Relaxed structures from a DFT study of these cases:
- tetrakis(tert-butoxo)hafnium adsorbed on a full inhibitor layer of butanethiol (bound by BuSH + OH* → C4H9S* + H2O; 3.3 per nm²) on amorphous HfO2 with 6.7 OH per nm²
- the reaction O-H* + Hf(OtBu)4 → O-Hf(OtBu)3* + tBuOH (Hf(OtBu)4 = tetrakis(tert-butoxo)hafnium) at a full inhibitor layer of butanethiol (bound by BuSH + OH* → C4H9S* + H2O; 3.3 per nm²) on amorphous HfO2 with 6.7 OH per nm²
- the reaction [C4H9S]* + Hf(OtBu)4 → OtBu* + [C4H9S]Hf(OtBu)3 (Hf(OtBu)4 = tetrakis(tert-butoxo)hafnium) at a full inhibitor layer of butanethiol (bound by BuSH + OH* → C4H9S* + H2O; 3.3 per nm²) on amorphous HfO2 with 6.7 OH per nm²
- tetrakis(tert-butoxo)hafnium adsorbed on a full inhibitor layer of butanethiol (bound by BuSH + OH* → C4H9S* + H2O; 3.3 per nm²), less one molecule per cell, on amorphous HfO2 with 6.7 OH per nm²
- the reaction O-H* + Hf(OtBu)4 → O-Hf(OtBu)3* + tBuOH (Hf(OtBu)4 = tetrakis(tert-butoxo)hafnium) at a full inhibitor layer of butanethiol (bound by BuSH + OH* → C4H9S* + H2O; 3.3 per nm²), less one molecule per cell, on amorphous HfO2 with 6.7 OH per nm²
- the reaction [C4H9S]* + Hf(OtBu)4 → OtBu* + [C4H9S]Hf(OtBu)3 (Hf(OtBu)4 = tetrakis(tert-butoxo)hafnium) at a full inhibitor layer of butanethiol (bound by BuSH + OH* → C4H9S* + H2O; 3.3 per nm²), less one molecule per cell, on amorphous HfO2 with 6.7 OH per nm²

They can include metastable forms and reference structures, such as a clean host or a free molecule. Learned potentials proposed many of the starting structures, and made any amorphous part.

A slab (C32H82Hf29O63S4), relaxed in r2SCAN+rVV10 with the first 49 atoms held:
210
Lattice="11.0452 0 0 -0.3012 10.8186 0 0 0 35" pbc="T T F"
H 3.936 6.808 6
O 4.147 7.473 6.655
H 0.503 1.544 7.021
H 2.618 3.776 7.005
O 1.034 0.885 7.479
O 1.971 3.436 7.627
H 6.892 8.544 7.691
O 1.544 9.102 7.869
O 9.528 8.735 8.066
Hf 3.057 7.979 8.209
H 4.377 10.627 8.22
O 2.018 6.307 8.3
O 4.565 9.685 8.311
O 6.901 8.257 8.61
Hf -0.088 9.996 8.559
O 10.165 4.413 8.75
Hf 2.333 1.742 8.914
O 4.261 1.958 8.916
Hf 1.026 4.792 8.981
H 6.879 6.044 8.958
O 9.872 0.572 9.287
O 6.962 5.309 9.578
O 7.571 2.533 9.751
Hf 8.725 8.243 9.782
O 1.72 0.124 9.932
Hf 5.617 9.168 10.042
O 1.548 3.061 10.13
Hf 8.717 4.309 10.109
O 3.958 7.954 10.117
Hf 5.618 2.347 10.356
O 9.403 6.454 10.389
O 10.53 9.066 10.431
O 5.564 0.263 10.567
Hf 8.797 1.012 10.78
O 7.66 9.826 10.836
O 0.983 5.385 10.872
O 5.046 4.194 10.951
O 6.887 7.56 10.973
O 9.74 2.813 11.216
Hf 6.206 5.764 11.69
O 1.466 8.172 11.661
Hf 0.733 10.249 11.7
Hf -0.152 6.857 11.828
Hf 0.517 3.438 11.92
O 7.726 4.499 11.956
O 4.279 2.079 12.061
O 6.846 1.814 12.203
Hf 3.387 7.977 12.179
O 5.192 9.052 12.168
O 9.979 0.174 12.236
O 1.014 1.496 12.362
O 4.157 6.145 12.37
O 10.284 5.042 12.607
O 2.815 10.187 12.584
Hf 5.134 0.319 12.681
Hf 4.009 3.957 12.767
O 9.384 8.113 12.776
Hf 7.355 8.69 12.764
O 2.034 4.129 13.191
O 6.798 6.848 13.435
Hf 7.386 3.2 13.591
O 5.765 4.39 13.582
O 6.628 10.431 13.59
O 0.428 9.884 13.715
O 0.404 6.885 13.899
Hf 10.724 1.047 13.96
O -0.071 3.124 14.208
O 8.807 1.768 14.252
O 3.016 8.108 14.283
O 4.368 0.332 14.613
O 3.77 2.955 14.592
Hf 10.357 5.138 14.576
Hf 10.113 8.6 14.718
Hf 2.245 10.135 14.731
O 8.332 4.726 14.78
O 7.916 8.655 14.886
O 1.505 1.139 15.061
O 6.471 1.997 15.064
Hf 1.865 3.172 15.12
Hf 7.845 0.271 15.184
Hf 7.546 6.599 15.308
O 9.542 10.531 15.315
Hf 1.884 6.97 15.504
O 9.573 6.813 15.6
O 1.054 5.019 15.683
H 5.002 7.393 15.669
O 0.885 8.633 15.903
Hf 4.655 1.826 16.066
O 5.711 6.976 16.182
H 6.14 3.876 16.345
H 9.983 2.353 16.544
O 3.252 6.339 16.744
O 5.308 3.751 16.817
O 2.835 2.718 16.928
H 7.852 3.421 17.072
H 10.062 4.819 17.072
S 3.154 10.444 17.134
H 7.982 8.47 17.333
S 6.65 0.574 17.406
H 0.413 2.828 17.408
C 10.371 2.712 17.506
H 8.684 10.057 17.586
H 2.977 3.195 17.78
C 9.759 4.07 17.811
Hf 4.814 5.724 17.791
C 8.249 4.018 17.895
S 7.517 5.69 17.867
H 10.435 8.379 17.916
H 5.603 9.148 17.866
H 1.781 0.965 18.144
C 8.412 9.129 18.096
H 1.013 10.071 18.119
C 1.821 10.767 18.344
H 10.585 0.738 18.364
C 6.065 9.927 18.473
C 10.092 1.684 18.588
H 1.703 5.599 18.591
H 9.024 1.483 18.677
H 10.166 4.45 18.749
H 0.097 6.332 18.665
C 9.655 8.502 18.669
H 7.932 3.546 18.825
H 1.548 7.352 18.794
H 6.021 2.906 18.974
C 1.11 6.385 19.061
H 9.423 7.515 19.069
C 7.337 9.426 19.117
H 5.328 10.232 19.215
O 4.849 6.821 19.333
H 4.829 1.744 19.512
H 10.067 9.108 19.478
H 10.46 2.039 19.554
S 3.948 3.973 19.585
C 5.278 2.715 19.744
H 7.061 8.513 19.656
H 3.699 0.098 19.773
C 2.342 10.638 19.778
H 7.716 10.139 19.857
H 2.322 9.588 20.092
H 6.873 6.213 20.321
H 1.856 1.728 20.355
H 7.859 2.035 20.413
H 10.939 0.024 20.505
H 1.516 4.103 20.54
H 10.836 4.488 20.545
C 1.139 6.212 20.577
H 9.061 5.598 20.666
C 1.944 0.727 20.795
H 6.783 0.731 20.85
C 0.76 4.777 20.944
O 2.445 6.436 21.01
H 10.292 7.213 20.984
H 0.671 8.246 21.016
C 5.926 2.679 21.119
C 7.116 1.726 21.157
O 6.558 6.019 21.222
C 0.588 0.26 21.312
Hf 4.323 6.295 21.314
C 0.287 7.259 21.275
H 8.404 8.002 21.289
H 6.241 3.686 21.396
H 8.426 4.251 21.616
H 2.61 0.846 21.654
C 8.763 5.286 21.67
H 4.405 10.463 21.694
H 0.126 1.038 21.925
H 5.19 2.382 21.868
H 0.386 10.188 21.935
H 0.73 4.652 22.027
C 7.655 6.171 22.185
C 8.027 7.643 22.247
H 9.634 5.338 22.319
O 4.629 7.928 22.325
H 2.332 9.171 22.345
H 0.36 7.14 22.359
H 8.556 0.871 22.542
C 7.779 1.639 22.527
H 2.359 3.253 22.452
H 7.14 8.221 22.508
H 5.918 10.174 22.566
C 4.836 10.257 22.676
H 8.247 2.585 22.81
O 4.279 4.976 22.792
H 8.803 7.807 22.997
H 3.679 2.308 23.137
C 4.277 8.953 23.226
H 4.919 0.278 23.34
H 7.052 1.393 23.302
C 2.759 9.039 23.338
C 2.926 3.064 23.361
H 6.842 4.651 23.48
C 7.159 5.69 23.53
H 1.861 5.626 23.601
H 2.35 8.12 23.76
C 3.591 4.352 23.854
H 6.314 6.286 23.867
H 2.458 9.881 23.966
H 2.256 2.653 24.121
H 7.972 5.782 24.253
C 2.528 5.305 24.404
H 5.987 8.647 24.525
H 5.35 3.326 24.591
C 4.897 8.662 24.593
H 3.004 6.193 24.822
C 4.577 4 24.969
H 4.563 7.69 24.962
H 1.936 4.831 25.19
H 4.609 9.425 25.319
H 5.06 4.897 25.359
H 4.061 3.501 25.793

A slab (C28H72Hf29O62S4), relaxed in r2SCAN+rVV10 with the first 49 atoms held:
195
Lattice="11.0452 0 0 -0.3012 10.8186 0 0 0 35" pbc="T T F"
H 3.936 6.808 6
O 4.147 7.473 6.655
H 0.503 1.544 7.021
H 2.618 3.776 7.005
O 1.034 0.885 7.479
O 1.971 3.436 7.627
H 6.892 8.544 7.691
O 1.544 9.102 7.869
O 9.528 8.735 8.066
Hf 3.057 7.979 8.209
H 4.377 10.627 8.22
O 2.018 6.307 8.3
O 4.565 9.685 8.311
O 6.901 8.257 8.61
Hf -0.088 9.996 8.559
O 10.165 4.413 8.75
Hf 2.333 1.742 8.914
O 4.261 1.958 8.916
Hf 1.026 4.792 8.981
H 6.879 6.044 8.958
O 9.872 0.572 9.287
O 6.962 5.309 9.578
O 7.571 2.533 9.751
Hf 8.725 8.243 9.782
O 1.72 0.124 9.932
Hf 5.617 9.168 10.042
O 1.548 3.061 10.13
Hf 8.717 4.309 10.109
O 3.958 7.954 10.117
Hf 5.618 2.347 10.356
O 9.403 6.454 10.389
O 10.53 9.066 10.431
O 5.564 0.263 10.567
Hf 8.797 1.012 10.78
O 7.66 9.826 10.836
O 0.983 5.385 10.872
O 5.046 4.194 10.951
O 6.887 7.56 10.973
O 9.74 2.813 11.216
Hf 6.206 5.764 11.69
O 1.466 8.172 11.661
Hf 0.733 10.249 11.7
Hf -0.152 6.857 11.828
Hf 0.517 3.438 11.92
O 7.726 4.499 11.956
O 4.279 2.079 12.061
O 6.846 1.814 12.203
Hf 3.387 7.977 12.179
O 5.192 9.052 12.168
O 9.971 0.174 12.243
O 1.01 1.493 12.366
O 4.151 6.144 12.372
O 10.289 5.041 12.601
O 2.812 10.183 12.584
Hf 5.142 0.321 12.681
Hf 4.007 3.959 12.766
O 9.384 8.111 12.782
Hf 7.357 8.692 12.766
O 2.031 4.124 13.193
O 6.795 6.854 13.424
Hf 7.377 3.2 13.598
O 5.763 4.395 13.577
O 6.629 10.431 13.604
O 0.422 9.883 13.717
O 0.416 6.883 13.897
Hf 10.716 1.045 13.964
O -0.073 3.12 14.21
O 8.798 1.763 14.271
O 3.022 8.103 14.293
O 4.36 0.341 14.601
O 3.775 2.98 14.607
Hf 10.368 5.14 14.567
O 8.352 4.731 14.732
Hf 10.109 8.602 14.726
Hf 2.244 10.136 14.723
O 7.918 8.654 14.899
O 1.507 1.135 15.062
O 6.461 1.992 15.071
Hf 1.861 3.17 15.123
Hf 7.839 0.267 15.207
Hf 7.555 6.588 15.292
O 9.538 10.532 15.331
Hf 1.878 6.976 15.509
O 9.583 6.808 15.59
H 5.009 7.427 15.611
O 1.059 5.015 15.691
O 0.875 8.627 15.911
Hf 4.646 1.821 16.068
O 5.69 6.963 16.121
H 10.185 2.3 16.559
H 8.058 3.47 16.699
H 6.234 3.73 16.74
O 3.212 6.36 16.81
O 2.826 2.705 16.936
O 5.288 3.716 16.919
S 3.183 10.417 17.112
H 10.22 4.75 17.224
S 6.633 0.643 17.436
H 8.537 9.845 17.511
C 10.444 2.622 17.576
H 0.487 2.75 17.613
H 7.653 8.328 17.636
C 8.28 3.926 17.667
Hf 4.832 5.732 17.73
H 2.94 3.213 17.772
S 7.559 5.607 17.753
H 1.608 0.795 17.942
C 9.783 3.965 17.854
H 10.101 7.967 17.955
C 8.245 9.052 18.209
H 5.486 9.348 18.233
H 10.522 0.592 18.337
C 1.882 10.778 18.34
H 7.803 3.322 18.439
H 1.239 9.898 18.403
H 8.958 1.371 18.527
C 10.034 1.541 18.563
C 9.489 8.395 18.75
C 6.053 10.155 18.695
H 10.019 4.276 18.873
H 5.337 2.484 19.127
H 1.398 5.53 19.088
H 1.044 7.268 19.066
O 5.028 6.921 19.223
H 10.78 6.103 19.309
H 10.104 9.113 19.298
C 7.347 9.634 19.28
H 3.693 0.965 19.442
H 9.223 7.589 19.433
C 0.779 6.314 19.531
H 5.419 10.613 19.453
H 10.3 1.83 19.582
S 3.727 4.222 19.588
C 2.834 0.33 19.671
H 7.877 10.418 19.834
H 6.763 4.386 19.86
C 5.08 3.056 20.022
H 7.073 8.854 20
H 1.507 1.961 20.114
H 2.933 10.246 20.15
H 7.549 1.962 20.263
H -0.134 10.648 20.54
C 1.934 1.097 20.638
C 6.32 3.71 20.598
H 4.65 2.365 20.749
H 9.06 3.947 20.665
C 1.02 6.399 21.033
C 7.352 2.69 21.06
Hf 4.246 6.772 21.072
H 1.549 4.311 21.239
O 2.34 6.866 21.222
H 0.142 8.365 21.216
C 0.837 0.266 21.283
H 2.565 1.52 21.429
H 6.042 4.34 21.443
C 8.646 3.361 21.488
H 10.888 4.668 21.567
H 10.083 7.046 21.638
H 4.902 0.345 21.725
C 0.863 5.03 21.688
C 0.073 7.392 21.698
O 4.796 8.533 21.689
H 9.402 2.638 21.802
H 6.302 10.673 21.825
H 6.94 2.117 21.895
H 0.962 10.265 21.863
H 0.227 0.87 21.959
H 8.476 4.052 22.318
C 5.364 10.734 22.379
O 4.841 5.689 22.579
H 4.776 2.982 22.785
H 3.152 3.687 22.814
H 1.072 5.1 22.758
H 0.342 7.505 22.75
C 4.943 9.346 22.839
H 2.85 9.851 22.91
H 5.805 0.584 23.232
H 6.976 8.713 23.188
C 4.071 3.556 23.386
C 3.605 9.422 23.57
C 6.029 8.75 23.731
H 6.695 4.176 23.755
C 4.664 4.916 23.755
H 3.272 8.425 23.864
H 5.762 7.733 24.015
H 2.772 5.865 24.181
H 3.846 2.977 24.285
C 6.025 4.722 24.421
H 3.68 10.045 24.465
H 6.168 9.348 24.635
C 3.712 5.654 24.695
H 6.48 5.686 24.653
H 4.147 6.6 25.02
H 5.924 4.154 25.348
H 3.497 5.053 25.581

A slab (C16H46Hf28O59S4), relaxed in r2SCAN+rVV10 with the first 49 atoms held:
153
Lattice="11.0452 0 0 -0.3012 10.8186 0 0 0 30" pbc="T T F"
H 3.936 6.808 6
O 4.147 7.473 6.655
H 0.503 1.544 7.021
H 2.618 3.776 7.005
O 1.034 0.885 7.479
O 1.971 3.436 7.627
H 6.892 8.544 7.691
O 1.544 9.102 7.87
O 9.528 8.735 8.066
Hf 3.057 7.979 8.209
H 4.377 10.627 8.22
O 2.018 6.307 8.3
O 4.565 9.685 8.312
O 6.901 8.257 8.61
Hf -0.088 9.996 8.559
O 10.165 4.413 8.75
Hf 2.333 1.742 8.914
O 4.261 1.958 8.916
Hf 1.026 4.792 8.981
H 6.879 6.044 8.958
O 9.872 0.572 9.287
O 6.962 5.309 9.578
O 7.571 2.533 9.751
Hf 8.725 8.243 9.782
O 1.72 0.124 9.932
Hf 5.617 9.168 10.042
O 1.548 3.061 10.13
Hf 8.717 4.309 10.109
O 3.958 7.954 10.117
Hf 5.618 2.347 10.356
O 9.403 6.454 10.389
O 10.53 9.066 10.431
O 5.564 0.263 10.567
Hf 8.797 1.012 10.78
O 7.66 9.826 10.836
O 0.983 5.385 10.872
O 5.046 4.194 10.951
O 6.887 7.56 10.973
O 9.74 2.813 11.216
Hf 6.206 5.764 11.69
O 1.466 8.172 11.661
Hf 0.733 10.249 11.7
Hf -0.152 6.857 11.828
Hf 0.517 3.438 11.92
O 7.726 4.499 11.956
O 4.279 2.079 12.061
O 6.846 1.814 12.203
Hf 3.387 7.977 12.179
O 5.192 9.052 12.168
O 9.967 0.188 12.262
O 1.006 1.5 12.36
O 4.177 6.149 12.357
O 10.28 5.031 12.607
O 2.803 10.183 12.589
Hf 5.133 0.316 12.681
Hf 7.377 8.718 12.736
Hf 4.022 3.963 12.801
O 9.397 8.116 12.799
O 2.037 4.134 13.185
O 6.817 6.873 13.395
O 6.659 10.449 13.544
Hf 7.378 3.183 13.596
O 5.773 4.392 13.614
O 0.426 9.894 13.712
O 0.4 6.844 13.906
Hf 10.779 1.071 13.995
O 8.838 1.795 14.284
O -0.028 3.14 14.261
O 3.038 8.065 14.268
O 3.786 2.774 14.533
O 4.418 0.161 14.64
Hf 10.28 5.125 14.588
Hf 10.135 8.611 14.743
Hf 2.229 10.083 14.742
O 8.279 4.74 14.812
O 7.899 8.705 14.916
O 6.452 1.926 15.039
O 1.576 1.163 15.06
Hf 1.927 3.321 15.142
Hf 7.883 0.258 15.158
H 4.891 7.551 15.191
Hf 7.507 6.66 15.261
O 3.294 5.213 15.423
Hf 1.884 6.823 15.416
O 9.576 10.535 15.351
O 9.52 6.829 15.598
O 5.481 7.103 15.825
O 0.912 8.594 15.831
O 0.816 5.022 15.855
Hf 4.618 1.711 15.991
H 6.307 3.588 16.708
O 5.348 3.608 16.805
O 2.858 2.688 16.946
Hf 4.537 5.549 16.906
H 8.305 3.984 17.21
O 3.02 7.072 17.166
S 3.108 10.403 17.22
S 6.773 0.556 17.415
H 3.132 7.963 17.54
H 1.382 0.78 17.647
H 2.952 3.29 17.714
S 7.057 5.987 17.724
H 6.771 9.017 17.824
H 0.919 9.859 17.932
C 8.041 4.5 18.14
C 1.548 10.732 18.117
H 9.922 5.529 18.322
H 10.451 3.12 18.399
C 6.528 9.871 18.461
H 7.4 3.836 18.725
H 5.517 9.723 18.84
C 9.294 4.859 18.919
H 8.499 10.369 19.141
H 5.127 3.073 19.177
S 3.618 4.976 19.163
C 10.089 3.617 19.309
C 2.046 0.136 19.606
C 7.553 10.029 19.576
H 0.858 4.717 19.75
H 8.222 7.988 19.681
H 2.601 1.068 19.768
H 9.425 2.9 19.807
H 9.009 5.415 19.819
H 0.08 0.969 19.874
C 4.648 3.678 19.95
H 2.355 10.148 20.027
C 0.216 3.966 20.213
H -0.127 10.065 20.166
H 7.521 0.005 20.254
C 0.703 0.192 20.329
H 5.821 7.815 20.279
H 0.839 3.095 20.422
H 6.313 4.972 20.361
C 7.795 8.737 20.356
H 3.96 3.028 20.5
H 7.022 2.567 20.686
C 5.692 4.246 20.898
C 6.546 8.167 21.017
H 8.554 8.938 21.119
H 10.911 4.365 21.168
C 6.571 3.152 21.497
H 6.054 8.919 21.64
H 5.195 4.809 21.695
H 6.792 7.315 21.654
C 0.842 0.448 21.823
H 8.315 4.39 21.846
H 1.371 1.384 22.016
H 5.944 2.45 22.059
H 10.912 0.512 22.31
H 1.103 10.465 22.307
C 7.664 3.708 22.399
H 8.29 2.915 22.813
H 7.236 4.268 23.233

A slab (C16H46Hf28O59S4), relaxed in r2SCAN+rVV10 with the first 49 atoms held:
153
Lattice="11.0452 0 0 -0.3012 10.8186 0 0 0 30" pbc="T T F"
H 3.936 6.808 6
O 4.147 7.473 6.655
H 0.503 1.544 7.021
H 2.618 3.776 7.005
O 1.034 0.885 7.479
O 1.971 3.436 7.627
H 6.892 8.544 7.691
O 1.544 9.102 7.87
O 9.528 8.735 8.066
Hf 3.057 7.979 8.209
H 4.377 10.627 8.22
O 2.018 6.307 8.3
O 4.565 9.685 8.312
O 6.901 8.257 8.61
Hf -0.088 9.996 8.559
O 10.165 4.413 8.75
Hf 2.333 1.742 8.914
O 4.261 1.958 8.916
Hf 1.026 4.792 8.981
H 6.879 6.044 8.958
O 9.872 0.572 9.287
O 6.962 5.309 9.578
O 7.571 2.533 9.751
Hf 8.725 8.243 9.782
O 1.72 0.124 9.932
Hf 5.617 9.168 10.042
O 1.548 3.061 10.13
Hf 8.717 4.309 10.109
O 3.958 7.954 10.117
Hf 5.618 2.347 10.356
O 9.403 6.454 10.389
O 10.53 9.066 10.431
O 5.564 0.263 10.567
Hf 8.797 1.012 10.78
O 7.66 9.826 10.836
O 0.983 5.385 10.872
O 5.046 4.194 10.951
O 6.887 7.56 10.973
O 9.74 2.813 11.216
Hf 6.206 5.764 11.69
O 1.466 8.172 11.661
Hf 0.733 10.249 11.7
Hf -0.152 6.857 11.828
Hf 0.517 3.438 11.92
O 7.726 4.499 11.956
O 4.279 2.079 12.061
O 6.846 1.814 12.203
Hf 3.387 7.977 12.179
O 5.192 9.052 12.168
O 9.967 0.19 12.263
O 1.006 1.5 12.361
O 4.177 6.15 12.357
O 10.279 5.03 12.605
O 2.802 10.184 12.588
Hf 5.132 0.316 12.68
Hf 7.376 8.718 12.737
Hf 4.021 3.964 12.802
O 9.396 8.117 12.798
O 2.036 4.136 13.186
O 6.817 6.872 13.398
O 6.659 10.449 13.545
Hf 7.377 3.183 13.596
O 5.772 4.391 13.614
O 0.426 9.895 13.711
O 0.4 6.842 13.904
Hf 10.779 1.071 13.997
O 8.837 1.795 14.288
O -0.028 3.14 14.262
O 3.039 8.067 14.267
O 3.779 2.768 14.53
O 4.417 0.157 14.639
Hf 10.28 5.124 14.586
Hf 10.135 8.612 14.741
Hf 2.229 10.082 14.742
O 8.28 4.742 14.804
O 7.898 8.706 14.917
O 6.451 1.924 15.039
O 1.576 1.162 15.064
Hf 1.926 3.323 15.145
Hf 7.881 0.257 15.161
H 4.906 7.585 15.226
Hf 7.51 6.66 15.264
O 3.294 5.213 15.421
Hf 1.887 6.82 15.41
O 9.576 10.534 15.352
O 9.521 6.831 15.594
O 5.495 7.122 15.85
O 0.911 8.59 15.827
O 0.815 5.023 15.855
Hf 4.614 1.707 15.988
H 6.287 3.579 16.701
O 5.326 3.61 16.774
Hf 4.545 5.557 16.905
O 2.86 2.69 16.951
H 8.096 3.83 17.051
O 3.016 7.066 17.164
S 3.099 10.398 17.226
S 6.758 0.549 17.413
H 3.122 7.952 17.551
H 1.421 0.824 17.729
H 10.274 2.854 17.676
H 2.97 3.277 17.726
S 7.08 5.915 17.721
H 6.791 9.016 17.826
H 0.853 9.893 17.769
H 9.937 5.296 17.943
C 8 4.357 18.007
C 1.518 10.695 18.097
C 6.49 9.859 18.452
C 9.384 4.594 18.576
C 10.158 3.284 18.682
H 7.404 3.74 18.681
H 1.023 4.282 18.779
H 5.46 9.684 18.769
H 5.157 3.064 19.101
S 3.733 5.016 19.202
H 1.088 2.604 19.303
H 9.572 2.553 19.253
C 0.475 3.506 19.314
H 8.404 10.388 19.257
H 9.302 5.062 19.563
C 7.44 10.028 19.63
C 1.646 10.697 19.609
H 10.989 0.64 19.812
H 8.14 7.999 19.757
H 2.51 0.761 19.933
C 4.874 3.76 19.894
H 2.22 9.824 19.941
H -0.222 9.726 20.019
H 5.782 4.274 20.222
H 5.701 7.783 20.178
C 0.265 10.678 20.261
H 7.049 10.81 20.292
H 0.379 3.835 20.352
C 7.651 8.731 20.41
H 5.18 1.122 20.558
H 3.253 2.658 20.779
C 6.368 8.128 20.971
C 4.259 2.994 21.055
H 8.351 8.934 21.227
C 5.115 1.787 21.429
H 6.139 2.119 21.637
H 6.584 7.264 21.603
H 5.821 8.857 21.577
C 0.616 0.05 21.769
H 4.135 3.657 21.917
H 1.043 1.023 22.024
H 0.931 10.101 22.243
H 10.363 10.816 22.212
H 3.563 0.642 22.417
C 4.568 1.018 22.624
H 5.198 0.162 22.872
H 4.508 1.657 23.508

A slab (C32H82Hf29O63S4), relaxed in r2SCAN+rVV10 with the first 49 atoms held:
210
Lattice="11.0452 0 0 -0.3012 10.8186 0 0 0 35" pbc="T T F"
H 3.936 6.808 6
O 4.147 7.473 6.655
H 0.503 1.544 7.021
H 2.618 3.776 7.005
O 1.034 0.885 7.479
O 1.971 3.436 7.627
H 6.892 8.544 7.691
O 1.544 9.102 7.87
O 9.528 8.735 8.066
Hf 3.057 7.979 8.209
H 4.377 10.627 8.22
O 2.018 6.307 8.3
O 4.565 9.685 8.311
O 6.901 8.257 8.61
Hf -0.088 9.996 8.559
O 10.165 4.413 8.75
Hf 2.333 1.742 8.914
O 4.261 1.958 8.916
Hf 1.026 4.792 8.981
H 6.879 6.044 8.958
O 9.872 0.572 9.287
O 6.962 5.309 9.578
O 7.571 2.533 9.751
Hf 8.725 8.243 9.782
O 1.72 0.124 9.932
Hf 5.617 9.168 10.042
O 1.548 3.061 10.13
Hf 8.717 4.309 10.109
O 3.958 7.954 10.117
Hf 5.618 2.347 10.356
O 9.403 6.454 10.389
O 10.53 9.066 10.431
O 5.564 0.263 10.567
Hf 8.797 1.012 10.78
O 7.66 9.826 10.836
O 0.983 5.385 10.872
O 5.046 4.194 10.951
O 6.887 7.56 10.973
O 9.74 2.813 11.216
Hf 6.206 5.764 11.69
O 1.466 8.172 11.661
Hf 0.733 10.249 11.7
Hf -0.152 6.857 11.828
Hf 0.517 3.438 11.92
O 7.726 4.499 11.956
O 4.279 2.079 12.061
O 6.846 1.814 12.203
Hf 3.387 7.977 12.179
O 5.192 9.052 12.168
O 9.978 0.193 12.257
O 1.015 1.504 12.365
O 4.178 6.147 12.357
O 10.282 5.029 12.606
O 2.803 10.189 12.593
Hf 5.127 0.309 12.683
Hf 7.376 8.714 12.738
Hf 4.025 3.962 12.803
O 9.396 8.117 12.796
O 2.04 4.133 13.188
O 6.812 6.867 13.398
O 6.657 10.444 13.533
Hf 7.388 3.181 13.582
O 5.775 4.379 13.619
O 0.432 9.897 13.71
O 0.391 6.851 13.908
Hf 10.794 1.078 13.997
O 8.852 1.806 14.272
O -0.018 3.15 14.268
O 3.031 8.073 14.261
O 3.776 2.762 14.546
Hf 10.277 5.132 14.59
O 4.424 0.141 14.653
Hf 10.14 8.606 14.742
O 8.28 4.736 14.805
Hf 2.218 10.088 14.756
O 7.896 8.701 14.917
O 6.46 1.902 15.019
Hf 7.9 0.262 15.139
O 1.567 1.164 15.09
Hf 1.924 3.357 15.152
Hf 7.503 6.643 15.262
H 4.892 7.494 15.252
O 9.587 10.535 15.337
O 3.255 5.199 15.426
Hf 1.898 6.82 15.415
O 9.515 6.83 15.602
O 0.913 8.613 15.838
O 0.79 5.031 15.877
O 5.489 7.031 15.868
Hf 4.645 1.719 15.973
H 6.348 3.576 16.553
O 5.409 3.559 16.767
O 2.951 2.813 16.944
Hf 4.533 5.48 16.964
H 8.099 3.747 17.088
O 3.038 7.122 17.113
S 3.17 10.438 17.243
S 6.947 0.525 17.446
H 3.183 8.037 17.408
H 6.896 8.935 17.566
S 7.098 5.854 17.706
H 10.283 2.755 17.75
H 9.153 10.213 17.77
H 0.844 10.787 17.79
H 2.694 2.786 17.87
C 8.002 4.296 18.03
H 9.955 5.21 17.97
H 9.016 7.732 18.185
C 7.117 9.755 18.253
C 1.771 10.807 18.369
C 9.386 4.521 18.606
C 8.601 9.8 18.619
H 2.226 1 18.745
C 10.145 3.204 18.744
H 7.383 3.7 18.705
H 1.077 4.085 18.841
O 4.085 5.213 18.822
C 9.223 8.451 18.982
H 10.31 8.573 18.993
H 6.474 9.631 19.124
H 1.524 8.829 19.177
H 9.538 2.489 19.311
C 0.443 3.409 19.422
H 8.733 10.516 19.439
H 5.352 7.477 19.464
H 3.606 7.814 19.489
C 1.732 9.843 19.542
H 0.977 2.469 19.572
H 9.301 4.999 19.587
C 4.416 7.303 20.003
H 2.726 9.808 20.003
C 4.134 5.805 20.109
H 1.997 6.009 20.147
H 4.958 0.177 20.183
H -0.282 10.28 20.193
H 7.705 7.613 20.296
C 8.762 7.888 20.318
H 0.315 3.866 20.407
H 6.228 5.395 20.448
H 9.326 6.993 20.587
C 0.724 10.232 20.618
C 2.784 5.581 20.772
H 6.002 1.374 20.939
H 5.14 4.053 20.856
H 2.596 4.513 20.895
C 5.262 5.137 20.891
H 1.267 0.417 20.978
H 4.512 7.74 21.002
C 5.146 0.717 21.116
H 8.906 8.622 21.115
H 6.385 9.24 21.13
H 7.747 3.619 21.325
S 3.657 1.772 21.401
H 0.517 8.238 21.457
H 8.131 1.962 21.825
H 2.752 6.053 21.753
C 0.759 9.253 21.784
H 5.259 5.471 21.933
H 9.324 3.25 22.049
H 7.257 10.491 21.988
C 8.257 3.017 22.079
C 6.42 9.788 22.074
H 1.759 9.227 22.229
C 5.125 10.567 22.254
H 4.28 9.874 22.351
H 0.051 9.529 22.57
H 7.376 5.405 23.069
H 7.606 8.269 23.086
H 5.478 0.28 23.212
C 6.669 8.814 23.216
H 5.864 8.079 23.278
O 6.294 3.011 23.438
H 1.345 5.926 23.378
H 3.674 6.963 23.445
Hf 4.401 2.76 23.535
C 7.681 3.303 23.464
C 7.859 4.776 23.819
O 3.398 4.344 23.914
H 8.918 5.04 23.86
H 6.712 9.337 24.176
H 1.534 0.917 24.268
H 8.163 1.355 24.257
C 1.469 5.657 24.428
H 2.918 9.907 24.376
C 8.335 2.404 24.509
C 3.79 6.631 24.479
H 9.413 2.576 24.55
H 0.879 4.759 24.626
H 4.843 6.398 24.651
H 7.409 4.987 24.792
C 2.938 5.398 24.75
O 4.007 1.551 24.969
H 1.079 6.472 25.042
H 3.506 7.453 25.136
C 1.68 1.115 25.334
C 3.094 10.115 25.432
H 1.483 2.173 25.521
H 7.911 2.597 25.496
C 3.111 0.762 25.736
H 4.134 9.875 25.663
H 0.955 0.525 25.898
H 2.444 9.468 26.027
C 3.093 4.964 26.205
H 2.49 4.076 26.4
H 4.137 4.726 26.422
H 2.77 5.757 26.883
C 3.359 1.061 27.21
H 3.184 2.117 27.419
H 4.393 0.827 27.469
H 2.698 0.468 27.844
